Relaxed surfaces of CuHf6N4 (Cmcm)

Miller indices refer to the conventional cell with roughly a = 3.3 Å, b = 10.9 Å, c = 16.9 Å. A slab's termination, or an adsorbate's site, needn't be the most stable one. Unless it was free, the lattice is the bulk crystal's, which may come from another functional.

A (130) slab (10 Cu, 60 Hf and 40 N atoms), relaxed in r2SCAN:
110
Lattice="7.2983 0 0 0 16.7969 0 0 0 27.2289" pbc="T T F"
Cu 1.229 4.199 7.501
Hf 3.814 4.199 7.771
Hf 6.481 2.497 7.913
Hf 6.481 5.902 7.913
N 4.372 2.023 8.085
N 4.372 6.376 8.085
N 0.04 0.649 8.54
Hf 2.254 1.397 8.51
Hf 2.254 7.001 8.51
N 0.04 7.749 8.54
Hf 5.131 0.049 8.974
Hf 5.131 8.349 8.974
N 2.923 9.031 8.965
N 2.923 16.164 8.965
Hf 0.697 9.657 9.339
Hf 0.697 15.538 9.339
N 5.859 10.441 9.383
N 5.859 14.754 9.383
Hf 3.717 10.932 9.667
Hf 3.717 14.264 9.667
Cu 6.465 4.199 9.848
Cu 1.656 12.598 9.759
Hf 6.382 12.598 9.817
Hf 1.742 4.199 10.041
Hf 4.386 2.621 10.339
Hf 4.386 5.777 10.339
N 2.193 2.026 10.555
N 2.193 6.373 10.555
Hf 0.003 1.407 10.79
Hf 0.003 6.991 10.79
N 5.134 0.659 11.06
N 5.134 7.739 11.06
Hf 2.938 8.405 11.223
Hf 2.938 16.79 11.223
N 0.727 9.045 11.423
N 0.727 16.151 11.423
Hf 5.844 9.772 11.637
Hf 5.844 15.423 11.637
N 3.689 10.433 11.837
N 3.689 14.762 11.837
Hf 1.523 11.032 12.047
Hf 1.523 14.163 12.047
Hf 4.178 12.598 12.247
Cu 6.734 12.598 12.442
Cu 4.145 4.199 12.454
Hf 6.767 4.199 12.52
Hf 2.128 2.567 12.695
Hf 2.128 5.831 12.695
N 7.296 2.037 12.988
N 7.296 6.361 12.988
Hf 5.15 1.377 13.216
Hf 5.15 7.021 13.216
N 2.95 0.658 13.418
N 2.95 7.741 13.418
Hf 0.753 0 13.614
Hf 0.753 8.398 13.614
N 5.853 9.056 13.811
N 5.853 16.139 13.811
Hf 3.654 9.776 14.013
Hf 3.654 15.419 14.013
N 1.507 10.436 14.241
N 1.507 14.759 14.241
Hf 6.675 10.966 14.534
Hf 6.675 14.23 14.534
Hf 2.036 12.598 14.709
Cu 2.069 4.199 14.786
Cu 4.659 12.598 14.775
Hf 4.626 4.199 14.982
Hf 7.28 2.634 15.182
Hf 7.28 5.765 15.182
N 5.114 2.035 15.391
N 5.114 6.364 15.391
Hf 2.96 1.374 15.592
Hf 2.96 7.024 15.592
N 0.778 0.646 15.806
N 0.778 7.752 15.806
Hf 5.865 0.007 16.006
Hf 5.865 8.392 16.006
N 3.669 9.058 16.169
N 3.669 16.137 16.169
Hf 1.502 9.806 16.439
Hf 1.502 15.389 16.439
N 6.611 10.424 16.673
N 6.611 14.771 16.673
Hf 4.417 11.02 16.89
Hf 4.417 14.176 16.89
Hf 7.062 12.598 17.188
Hf 2.422 4.199 17.412
Cu 2.338 12.598 17.381
Cu 7.147 4.199 17.47
Hf 5.086 2.533 17.562
Hf 5.086 5.865 17.562
N 2.944 2.043 17.846
N 2.944 6.356 17.846
Hf 0.809 1.258 17.89
Hf 0.809 7.14 17.89
N 5.88 0.633 18.264
N 5.88 7.766 18.264
Hf 3.673 8.447 18.255
Hf 3.673 16.748 18.255
N 1.465 9.048 18.689
Hf 6.549 9.795 18.719
Hf 6.549 15.4 18.719
N 1.465 16.148 18.689
N 4.432 10.421 19.144
N 4.432 14.774 19.144
Hf 2.323 10.895 19.316
Hf 2.323 14.3 19.316
Hf 4.989 12.598 19.458
Cu 0.276 12.598 19.728

A (012) slab (8 Cu, 48 Hf and 32 N atoms), relaxed in r2SCAN:
88
Lattice="3.2582 0 0 0 27.4263 0 0 0 29.5459" pbc="T T F"
Hf 1.629 18.336 7.5
Hf 0 20.96 7.591
Hf 0 24.878 8.271
N 1.629 16.472 8.516
Cu 1.629 22.754 8.644
N 1.629 26.28 8.609
N 0 19.156 8.792
Hf 0 0.324 9.299
N 1.629 1.973 9.425
Hf 1.629 14.549 9.452
Hf 0 17.202 9.807
Hf 0 3.42 9.969
N 1.629 5.023 10.24
Hf 1.629 19.918 10.19
Cu 1.629 11.724 10.43
Hf 0 6.532 10.728
N 0 15.149 10.742
Hf 0 22.695 10.746
Hf 1.629 25.363 10.789
N 1.629 8.087 10.903
Hf 0 9.577 11.298
N 1.629 17.942 11.262
Hf 1.629 1.498 11.663
N 0 20.687 11.669
Hf 0 13.143 11.95
N 0 3.008 12.052
Hf 1.629 15.893 12.095
N 1.629 23.489 12.092
Cu 0 26.904 12.122
Hf 1.629 4.484 12.53
Hf 0 18.709 12.686
N 0 6.126 12.766
Hf 1.629 21.467 13.082
Hf 1.629 7.709 13.194
N 0 9.291 13.462
Hf 0 24.196 13.506
Hf 1.629 10.869 13.88
N 0 12.408 14.102
N 1.629 19.415 14.057
Hf 0 2.164 14.176
Cu 0 15.922 14.153
Hf 1.629 26.929 14.183
N 0 22.23 14.519
Hf 1.629 13.87 14.573
Hf 0 5.837 14.973
N 1.629 24.904 15.027
Cu 1.629 3.784 15.393
N 1.629 7.299 15.444
Hf 1.629 17.543 15.37
Hf 0 20.204 15.363
N 0 0.292 15.488
Hf 0 8.838 15.665
Hf 1.629 22.937 16.04
N 1.629 10.416 16.084
Hf 0 11.998 16.352
Hf 0 25.666 16.464
N 1.629 13.581 16.78
Hf 1.629 0.997 16.86
Hf 0 15.223 17.016
Cu 1.629 20.229 17.424
Hf 0 3.814 17.45
N 1.629 16.699 17.494
N 0 23.644 17.454
Hf 1.629 6.564 17.596
Hf 0 18.209 17.883
N 1.629 26.446 17.877
Hf 1.629 10.13 18.248
N 0 1.765 18.284
N 0 11.619 18.643
N 1.629 4.558 18.804
Hf 1.629 13.174 18.817
Hf 0 21.77 18.757
Hf 1.629 24.438 18.8
Cu 0 7.982 19.116
N 0 14.684 19.306
Hf 0 27.215 19.355
Hf 1.629 16.287 19.577
Hf 1.629 2.504 19.739
Hf 0 5.158 20.094
N 0 17.733 20.121
Hf 1.629 19.383 20.247
N 1.629 0.551 20.754
N 0 20.853 20.937
Cu 0 24.379 20.902
N 0 3.234 21.03
Hf 1.629 22.255 21.275
Hf 0 1.371 22.046
Hf 1.629 26.173 21.955

A (132) slab (10 Cu, 60 Hf and 40 N atoms), relaxed in r2SCAN:
110
Lattice="7.2983 0 0 -2.9345 17.4802 0 0 0 27.5147" pbc="T T F"
Hf 4.218 4.516 7.683
N 2.224 5.092 7.983
Hf 0.132 5.45 8.458
N 5.097 6.127 8.708
Cu 4.227 2.24 8.927
N 0.02 0.144 9.035
Hf 2.148 0.66 8.976
Cu 1.782 11.219 9.006
Hf -0.792 11.418 9.128
N -1.432 13.442 9.085
N 0.05 16.196 9.097
Hf 6.76 2.281 9.233
N 2.933 14.865 9.163
Hf 2.949 6.635 9.311
Hf 3.726 12.887 9.285
Hf 0.72 14.166 9.333
Hf -2.147 15.522 9.339
Hf 2.249 16.928 9.271
N 0.71 7.195 9.513
Hf 2.194 3.746 9.801
Hf 5.78 7.775 9.941
N 0.021 4.268 10.242
N 3.654 8.444 10.28
Hf 1.479 8.939 10.574
Hf 5.134 4.782 10.653
Hf 4.144 10.421 11.029
N 2.943 5.45 11.099
Hf 0.005 0.104 11.379
Cu 2.053 1.687 11.411
N 2.201 16.949 11.413
Hf 4.633 1.689 11.504
Hf 0.763 6.012 11.471
Cu -0.6 10.381 11.48
Hf 1.496 12.027 11.476
N 3.665 12.706 11.484
Hf -1.457 13.368 11.476
N 0.751 14.16 11.521
Hf 2.943 14.821 11.498
N -2.156 15.51 11.515
Hf 0.014 16.295 11.474
N 5.84 6.609 11.782
Hf -0.025 3.151 12.186
Hf 3.64 7.244 12.25
N 5.114 3.615 12.579
N 1.496 7.828 12.59
Hf 2.965 4.187 12.976
Hf -0.649 8.273 13.021
N 0.785 4.81 13.396
Hf 2.007 9.784 13.588
Cu 4.605 9.766 13.61
Hf 2.142 16.878 13.617
Hf 3.647 12.673 13.715
Hf 5.869 5.39 13.757
N 1.5 11.994 13.754
N -1.449 13.449 13.751
Hf 0.753 14.13 13.757
N 2.954 14.812 13.764
Hf -2.142 15.588 13.799
N 0.005 16.267 13.76
Cu -0.165 1.015 13.904
Hf 2.433 0.997 13.927
Hf -0.637 11.383 13.898
N 3.655 5.971 14.119
Hf 5.089 2.507 14.494
Hf 1.475 6.594 14.539
N 2.944 2.952 14.925
N -0.675 7.166 14.936
Hf 0.8 3.536 15.265
Hf 4.464 7.63 15.329
N 5.898 4.171 15.732
Cu 5.04 0.4 16.035
Hf 3.677 4.769 16.044
Hf -0.194 9.092 16.011
Hf 1.491 11.966 16.041
N 3.661 12.751 16
Hf -1.437 13.44 16.017
N 0.755 14.101 15.994
Hf 2.962 14.893 16.039
N -2.16 15.555 16.031
Hf 0.01 16.233 16.038
Cu 2.386 9.094 16.103
Hf 4.435 10.676 16.136
N -0.695 11.311 16.102
N 1.497 5.33 16.416
Hf 0.296 0.359 16.486
Hf 2.961 1.842 16.941
Hf -0.694 5.999 16.862
N 0.786 2.336 17.235
N 4.418 6.512 17.273
Hf 5.958 3.005 17.573
Hf 2.246 7.035 17.714
N 3.73 3.585 18.002
Hf 1.491 4.146 18.204
Hf -0.744 11.332 18.244
Hf 3.652 12.739 18.176
Hf 0.785 14.094 18.182
Hf -2.221 15.374 18.23
Hf 4.978 8.5 18.281
N 1.456 12.064 18.417
N -1.428 13.396 18.351
N 2.938 14.818 18.429
Hf 2.297 16.843 18.386
Hf 2.291 10.12 18.539
N 4.42 10.636 18.48
Cu -0.276 17.042 18.508
Cu 0.213 8.541 18.588
N -0.658 4.654 18.807
Hf 4.308 5.331 19.057
N 2.215 5.689 19.531
Hf 0.222 6.265 19.832

A (013) slab (10 Cu, 60 Hf and 40 N atoms), relaxed in r2SCAN:
110
Lattice="3.2582 0 0 0 36.6032 0 0 0 27.395" pbc="T T F"
N 0 6.007 7.729
N 1.629 2.919 7.815
Hf 0 4.035 8.277
Hf 1.629 17.969 8.309
Hf 1.629 21.795 8.362
N 0 23.223 8.449
Hf 1.629 6.917 8.53
Hf 0 15.361 8.514
Cu 0 36.022 8.533
Hf 0 9.821 8.617
Hf 1.629 12.579 8.612
N 0 26.392 8.736
Hf 1.629 24.777 8.894
Hf 1.629 27.901 9.021
N 0 29.495 8.998
Cu 0 19.829 9.145
N 0 32.581 9.087
Hf 1.629 1.411 9.157
Hf 1.629 31.046 9.209
Hf 1.629 34.084 9.226
N 0 13.517 9.845
N 1.629 16.358 9.77
N 0 7.934 9.937
N 1.629 10.744 9.875
Cu 1.629 4.363 10.569
Hf 0 22.718 10.762
Hf 1.629 8.845 11.035
Hf 1.629 14.55 11.016
Hf 0 17.319 11.029
Hf 0 26.317 11.033
Hf 0 11.677 11.141
N 1.629 27.873 11.147
Hf 1.629 20.107 11.214
N 1.629 31.052 11.289
Hf 0 29.407 11.358
Hf 0 32.688 11.428
N 1.629 34.309 11.374
Hf 0 36.008 11.362
N 1.629 0.936 11.459
Hf 0 2.505 11.534
Hf 0 6.196 11.487
Cu 1.629 24.434 11.865
N 1.629 12.714 12.397
N 0 15.532 12.365
N 1.629 18.266 12.406
N 0 21.11 12.395
Cu 0 9.283 13.082
Hf 1.629 27.437 13.385
Hf 0 13.682 13.523
Hf 1.629 31.176 13.514
Hf 1.629 34.298 13.621
N 0 35.944 13.61
Hf 1.629 0.962 13.697
N 0 5.802 13.713
Hf 1.629 16.505 13.732
Hf 0 19.263 13.697
Hf 1.629 22.022 13.663
N 0 32.725 13.682
N 0 2.583 13.785
Hf 1.629 4.229 13.774
Hf 1.629 7.351 13.881
Hf 0 24.845 13.872
Hf 1.629 11.089 14.01
Cu 0 29.244 14.313
N 0 17.417 15
N 1.629 20.261 14.989
N 0 22.995 15.03
N 1.629 25.812 14.998
Cu 1.629 14.093 15.53
N 1.629 0.987 15.935
Hf 0 32.331 15.908
Hf 0 36.022 15.861
Hf 0 2.519 16.033
N 1.629 4.218 16.021
Hf 0 5.839 15.967
Hf 0 9.12 16.037
N 1.629 7.475 16.106
N 1.629 10.654 16.248
Hf 1.629 18.419 16.18
Hf 0 26.85 16.254
Hf 0 12.21 16.362
Hf 0 21.208 16.366
Hf 1.629 23.977 16.379
Hf 1.629 29.682 16.36
Hf 0 15.809 16.633
Cu 1.629 34.164 16.826
N 1.629 27.783 17.52
N 0 30.593 17.458
N 1.629 22.168 17.625
N 0 25.01 17.55
Hf 1.629 0.513 18.238
Hf 1.629 4.442 18.169
Hf 1.629 7.481 18.186
Cu 0 18.698 18.249
N 0 5.946 18.308
N 0 9.032 18.397
Hf 1.629 10.626 18.374
Hf 1.629 13.75 18.501
N 0 12.134 18.659
Hf 1.629 25.948 18.783
Hf 0 28.706 18.778
Cu 0 2.504 18.862
N 0 15.304 18.946
Hf 0 23.166 18.881
Hf 1.629 31.61 18.865
Hf 1.629 16.732 19.033
Hf 1.629 20.558 19.086
Hf 0 34.492 19.118
N 1.629 35.608 19.58
N 0 32.52 19.665

A (131) slab (10 Cu, 60 Hf and 40 N atoms), relaxed in r2SCAN with the first 43 atoms held:
110
Lattice="7.2983 0 0 2.1819 16.9703 0 0 0 27.7288" pbc="T T F"
Hf 2.935 7.623 11.756
N 8.033 8.238 12.057
Cu 4.204 3.303 12.29
Hf 2.154 1.647 12.4
Hf 6.807 3.281 12.442
Hf 5.84 8.908 12.371
N 7.294 1.067 12.566
Hf 5.146 0.372 12.726
N 3.692 9.53 12.72
N 5.134 16.611 12.838
Hf 2.154 4.86 12.863
Hf 1.533 10.04 13.044
Hf 2.935 15.935 12.953
N 8.033 15.26 13.068
N 7.294 5.37 13.186
Hf 5.84 14.528 13.181
N 3.692 13.833 13.34
Hf 5.146 5.992 13.535
Hf 4.179 11.619 13.465
Hf 8.831 13.253 13.506
Cu 6.781 11.597 13.616
N 2.952 6.662 13.85
Hf 8.051 7.277 14.151
N 5.851 7.893 14.452
Cu 2.022 2.958 14.685
Hf 7.27 1.302 14.795
Hf 4.625 2.936 14.837
Hf 3.658 8.563 14.766
N 5.112 0.722 14.961
Hf 2.964 0.027 15.121
N 1.51 9.185 15.115
N 2.952 16.265 15.233
Hf 7.27 4.515 15.258
Hf 8.051 15.59 15.348
Hf 6.65 9.695 15.439
N 5.851 14.915 15.463
N 5.112 5.025 15.581
Hf 3.658 14.183 15.576
N 8.808 13.488 15.735
Hf 2.964 5.647 15.93
Hf 1.997 11.274 15.86
Hf 6.65 12.908 15.901
Cu 4.599 11.252 16.011
Cu 1.24 4.012 7.469
Hf 6.496 2.273 7.646
N 4.385 1.781 7.739
Hf 3.822 3.972 7.73
N 0.059 0.363 8.012
Hf 2.268 1.107 8.085
Hf 6.494 5.627 8.118
N 4.376 6.068 8.347
N 5.123 16.011 8.266
N 8.056 14.6 8.445
Hf 7.334 16.681 8.356
Hf 2.926 15.351 8.57
Cu 3.944 12.419 8.712
Hf 5.908 14.067 8.737
Hf 8.675 12.606 8.761
Hf 2.264 6.625 8.867
N 7.337 7.366 9.019
Hf 5.132 7.883 9.515
N 2.933 8.536 9.642
Cu 6.469 3.68 9.807
Hf 4.393 2.042 10.044
Hf 1.75 3.643 9.992
Hf 7.998 9.145 10.049
N 2.21 1.426 10.204
Hf 7.324 0.788 10.347
N 5.849 9.816 10.311
N 5.156 0.004 10.508
Hf 4.384 5.17 10.498
Hf 3.697 10.351 10.538
Hf 5.133 16.297 10.597
N 2.934 15.644 10.737
N 2.201 5.712 10.812
Hf 6.355 11.885 10.837
Hf 8.027 14.854 10.813
Hf 3.704 13.548 11.047
N 5.865 14.203 10.956
Hf 7.325 6.296 11.139
Cu 1.623 11.925 11.227
N 5.142 7.001 11.496
N 8.074 6.344 16.231
Hf 5.853 6.951 16.514
N 3.679 7.588 16.796
Hf 5.097 0.931 17.184
Hf 1.493 8.291 17.163
Hf 2.437 2.577 17.279
Cu 7.172 2.584 17.261
N 2.954 0.399 17.431
Hf 2.986 16.6 17.375
N 6.605 8.853 17.506
Hf 5.11 4.182 17.636
Hf 5.856 15.254 17.595
N 8.071 15.927 17.664
Hf 4.43 9.429 17.88
Hf 8.757 13.848 17.851
N 3.663 14.602 17.914
N 2.944 4.594 18.039
Hf 0.824 5.409 18.178
N 6.618 13.167 18.19
Hf 7.168 10.981 18.253
Hf 4.491 12.66 18.28
Cu 2.418 11.073 18.503
N 5.916 5.982 18.618
Hf 3.668 6.588 18.71
N 1.519 7.19 19.251
Hf 6.498 7.885 19.41
N 4.389 8.29 19.827
Hf 2.4 8.934 20.04

A (134) slab (10 Cu, 60 Hf and 40 N atoms), relaxed in r2SCAN:
110
Lattice="7.2983 0 0 1.4293 19.3862 0 0 0 25.6357" pbc="T T F"
Cu 3.924 10.53 7.487
Hf 1.366 10.665 7.668
Hf 7.288 3.834 7.824
N 8.061 12.616 8.142
N 5.237 4.219 8.236
Hf 5.921 12.019 8.199
N 5.655 7.526 8.377
Hf 3.704 7.874 8.494
Hf 2.912 13.26 8.549
Hf 3.119 4.618 8.604
N 5.117 13.97 8.552
Hf 2.127 1.699 8.724
N 2.234 15.282 8.81
Hf 7.323 14.558 8.879
N 6.546 16.688 9.083
Hf 1.363 17.186 9.131
N 7.325 2.264 9.156
N 0.725 5.147 9.159
Hf 4.43 15.954 9.162
Hf 6.357 9.197 9.314
Hf 5.83 5.872 9.576
Cu 3.431 18.673 9.628
Hf 5.176 2.612 9.698
Cu 1.601 9.081 9.721
Hf 5.985 18.711 9.827
N 3.657 6.233 10.08
Hf 3.678 10.614 10.075
N 2.943 3.136 10.194
N 5.845 11.319 10.276
Hf 8.039 11.971 10.442
Hf 1.524 6.598 10.541
Hf 7.258 0.652 10.682
N 2.944 12.719 10.652
Hf 0.797 3.601 10.784
Hf 5.126 13.363 10.806
N 7.329 14.026 10.984
Hf 2.198 14.823 11.144
N 5.832 4.057 11.231
N 4.401 15.444 11.232
N 5.14 0.973 11.287
Hf 6.579 16.082 11.351
Hf 4.164 7.926 11.639
Cu 6.806 7.929 11.628
Hf 3.644 4.608 11.72
Cu 1.353 17.647 11.706
Hf 2.979 1.451 11.77
Hf 3.915 17.556 11.951
N 0.746 1.945 12.331
N 1.496 5.082 12.252
Hf 1.543 9.437 12.278
N 3.685 10.061 12.29
Hf 5.823 10.722 12.425
Hf 6.625 5.466 12.72
N 8.031 11.48 12.65
Hf 5.869 2.444 12.818
Hf 2.935 12.137 12.818
Hf 6.543 18.809 12.916
N 5.137 12.794 12.986
Hf 7.344 13.552 13.211
N 3.694 2.943 13.305
N 2.184 14.213 13.346
Hf 4.326 14.837 13.358
N 4.373 19.192 13.384
Hf 1.954 6.719 13.685
Hf 0.796 0.281 13.916
Hf 1.46 3.437 13.865
Cu 4.516 6.627 13.929
Hf 1.705 16.348 13.997
Cu 6.361 16.345 14.007
N 6.598 3.915 14.349
Hf 6.589 8.192 14.285
N 5.906 0.831 14.404
N 1.468 8.83 14.403
Hf 3.671 9.451 14.491
N 5.838 10.248 14.651
Hf 8.041 10.911 14.83
Hf 3.643 1.287 14.852
Hf 4.48 4.237 14.953
N 2.926 11.555 14.984
Hf 4.345 17.677 15.094
Hf 5.129 12.303 15.194
N 1.496 1.752 15.442
N 7.323 12.956 15.36
Hf 2.191 13.66 15.561
N 2.212 18.041 15.555
Hf 7.182 5.563 15.809
Hf 6.562 2.276 15.938
Cu 4.268 15.194 15.915
Cu 2.438 5.601 16.008
Hf 7.337 18.402 16.06
Hf 6.81 15.077 16.322
N 4.413 2.624 16.48
Hf 4.506 7.088 16.505
Hf 1.439 8.32 16.474
N 5.144 19.127 16.476
N 6.621 7.586 16.552
N 3.635 8.992 16.826
Hf 5.845 9.716 16.757
Hf 2.313 3.189 16.912
Hf 1.32 0.27 17.031
N 8.051 10.304 17.084
Hf 2.957 11.015 17.087
Hf 2.165 16.4 17.142
N 7.512 16.748 17.259
N 6.501 0.67 17.399
Hf 7.246 12.255 17.437
N 5.106 11.658 17.494
Hf 4.45 1.054 17.812
Hf 4.503 13.61 17.967
Cu 1.945 13.745 18.149

A (025) slab (8 Cu, 48 Hf and 32 N atoms), relaxed in r2SCAN with the first 35 atoms held:
88
Lattice="3.2582 0 0 1.6291 31.8845 0 0 0 26.291" pbc="T T F"
N 1.629 18.045 11.186
Hf 3.258 19.605 11.371
N 1.629 2.674 11.54
Cu 1.629 14.58 11.596
N 1.629 21.24 11.551
N 3.258 5.533 11.696
Hf 3.258 22.853 11.783
N 1.629 8.289 11.87
N 3.258 11.148 12.027
N 1.629 24.465 12.015
Cu 1.629 31.126 11.97
Hf 3.258 26.1 12.196
N 1.629 27.661 12.38
Hf 3.258 29.173 12.669
Hf 3.258 3.605 12.765
Hf 1.629 0.971 13.042
Hf 1.629 6.422 13.08
Hf 3.258 9.214 13.211
Hf 1.629 12.007 13.342
Hf 1.629 17.458 13.379
Hf 3.258 14.823 13.656
Hf 1.629 21.14 13.753
N 3.258 22.653 14.041
Hf 1.629 24.213 14.226
N 3.258 7.281 14.395
N 3.258 25.848 14.406
Cu 3.258 19.187 14.452
N 1.629 10.14 14.552
Hf 1.629 27.46 14.639
N 3.258 12.896 14.726
Cu 1.629 3.848 14.825
N 1.629 15.755 14.882
N 3.258 29.073 14.871
Hf 1.629 30.708 15.051
N 1.629 0.383 15.236
Hf 3.258 0.069 7.647
Hf 1.629 2.829 7.712
Hf 3.258 5.603 7.838
Hf 1.629 8.241 7.808
Hf 1.629 12.116 8.059
N 3.258 13.558 8.234
Cu 3.258 10.092 8.694
Hf 1.629 15.082 8.732
N 3.258 16.723 8.667
N 1.629 30.155 8.814
N 1.629 0.956 8.883
N 3.258 3.7 9.041
Hf 1.629 18.234 9.041
N 1.629 6.527 9.145
N 3.258 19.858 9.089
Cu 3.258 26.444 9.311
Hf 1.629 21.41 9.445
N 3.258 22.961 9.466
Hf 1.629 24.458 9.796
Hf 3.258 30.897 9.937
Hf 1.629 28.35 10.084
Hf 3.258 1.819 10.211
Hf 1.629 4.646 10.293
Hf 3.258 7.409 10.466
Hf 3.258 12.86 10.508
Hf 1.629 10.207 10.779
Hf 3.258 16.535 10.951
Hf 3.258 1.898 15.471
Hf 1.629 8.222 15.642
Hf 3.258 5.568 15.919
Hf 3.258 11.019 15.954
Hf 1.629 13.784 16.104
Hf 3.258 16.609 16.164
Hf 3.258 22.016 16.251
Hf 3.258 25.866 16.625
Hf 1.629 19.338 16.849
N 1.629 27.358 16.957
Hf 3.258 28.907 16.975
Cu 1.629 23.888 17.143
N 1.629 11.903 17.268
N 1.629 30.461 17.333
Hf 1.629 0.199 17.382
N 3.258 14.749 17.364
N 3.258 20.385 17.441
N 1.629 17.293 17.462
Hf 1.629 3.351 17.688
Cu 3.258 8.347 17.728
N 3.258 1.707 17.755
N 3.258 4.878 18.194
Hf 1.629 6.32 18.365
Hf 1.629 10.207 18.623
Hf 3.258 12.833 18.575
Hf 1.629 15.58 18.617

A (133) slab (10 Cu, 60 Hf and 40 N atoms), relaxed in r2SCAN with the first 42 atoms held:
110
Lattice="7.2983 0 0 -0.7526 18.2985 0 0 0 26.6912" pbc="T T F"
Hf 1.533 7.785 11.252
Hf 0.753 4.829 11.597
Hf -0.028 1.873 11.942
N 5.851 5.344 12.049
Hf 4.179 9.199 12.071
Cu 6.781 9.138 12.212
N 5.112 2.281 12.388
Hf 3.658 5.909 12.527
Hf 1.533 10.765 12.539
N 3.692 11.369 12.531
Hf 5.84 12.081 12.559
N 0.735 12.817 12.642
Hf 2.935 13.499 12.708
N 5.134 14.18 12.773
Hf 2.964 2.79 12.888
Hf 0.029 14.916 12.856
N 2.178 15.628 12.884
Hf 4.336 16.232 12.876
N 1.51 6.417 13.027
Cu 6.386 17.859 13.203
Hf 1.69 17.798 13.344
N 0.77 3.354 13.367
Hf 6.65 6.825 13.473
Hf 5.869 3.869 13.818
Hf 5.089 0.913 14.164
N 3.669 4.384 14.27
Hf 1.997 8.239 14.293
Cu 4.599 8.178 14.433
N 2.93 1.321 14.609
Hf 1.476 4.949 14.749
Hf 6.65 9.805 14.76
N 1.51 10.409 14.752
Hf 3.658 11.121 14.78
N 5.851 11.857 14.863
Hf 0.753 12.539 14.929
N 2.952 13.22 14.995
Hf 0.782 1.83 15.109
Hf 5.146 13.956 15.078
N -0.004 14.668 15.106
Hf 2.154 15.272 15.097
N 6.626 5.457 15.248
Cu 4.204 16.899 15.425
Cu 3.891 11.294 7.641
Hf 4.226 3.766 7.672
Hf 1.348 11.385 7.789
N 0.773 13.382 8.019
N 2.237 4.325 8.052
Hf 5.92 12.796 8.159
N 5.125 14.786 8.215
Hf 2.929 14.075 8.323
N 2.24 16.123 8.305
N 6.567 17.568 8.394
Hf 1.394 18.064 8.42
Hf 0.035 15.413 8.464
Cu 4.221 1.352 8.615
Hf 0.126 4.609 8.554
Hf 4.444 16.837 8.562
Hf 6.766 1.372 8.894
N 5.12 5.182 8.912
N 5.689 8.43 8.88
Hf 3.733 8.807 8.981
Hf 2.931 5.732 9.501
Hf 2.202 2.769 9.682
Hf 6.392 10.158 9.694
N 0.713 6.191 9.867
Cu 1.646 10.135 10.037
N 0.024 3.236 10.169
Hf 5.855 6.857 10.176
Hf 3.711 11.674 10.227
N 5.862 12.366 10.328
Hf 0.741 13.035 10.372
N 2.94 13.801 10.485
Hf 5.132 14.463 10.534
N 0.036 15.15 10.619
Hf 5.143 3.703 10.669
Hf 2.207 15.939 10.674
N 4.388 16.592 10.69
Hf 6.557 17.223 10.701
N 3.7 7.436 10.769
Cu 2.052 0.507 10.955
Hf 4.646 0.482 11.086
N 2.944 4.306 11.159
N 5.909 2.429 15.585
Hf 4.479 5.879 15.767
Hf -0.487 16.851 15.793
Hf 3.669 2.899 15.961
N 1.503 3.458 16.478
Hf -0.1 7.312 16.519
Hf 2.155 18.256 16.488
Cu 2.455 7.361 16.746
N 0.782 0.455 16.878
Hf 1.463 10.17 16.884
Hf 6.57 4.04 16.965
Hf 4.51 8.926 16.985
N 6.63 9.433 17.041
Hf 5.858 11.594 17.009
N 3.668 10.881 17.138
Hf 2.963 12.937 17.145
Hf 5.907 0.927 17.166
N 0.769 12.225 17.244
Hf -0.011 14.228 17.29
N 5.135 13.636 17.426
N 4.427 4.423 17.454
Hf 4.545 15.653 17.654
Cu 1.991 15.776 17.667
N 3.666 1.494 17.772
Hf 2.336 5.005 17.835
Hf 1.327 2.116 18.15
N 6.515 2.48 18.566
Hf 4.453 2.955 18.92

A (001) slab (2 Cu, 12 Hf and 8 N atoms), relaxed in r2SCAN with the first 9 atoms held:
22
Lattice="3.2582 0 0 1.6291 5.4203 0 0 0 30.174" pbc="T T F"
N 1.629 4.401 12.101
Hf 1.629 0.418 12.653
Cu 3.258 1.71 14.276
Hf 1.629 3.745 14.276
Hf 1.629 0.418 15.898
N 1.629 4.401 16.45
Hf 3.258 2.978 17.115
N 1.629 1.493 17.823
Hf 0 0 18.475
Hf 3.259 4.947 7.571
N 3.259 0.972 8.013
Hf 1.629 2.362 8.673
N 3.258 3.933 9.391
Hf 1.629 5.415 10.112
N 1.629 1.507 10.705
Hf 3.258 2.983 11.41
N 3.258 3.931 19.125
Hf 1.629 2.436 19.821
N 3.259 1.014 20.457
Hf 3.26 4.98 21.086
Hf 3.26 1.624 22.565
Cu 1.631 3.794 22.766
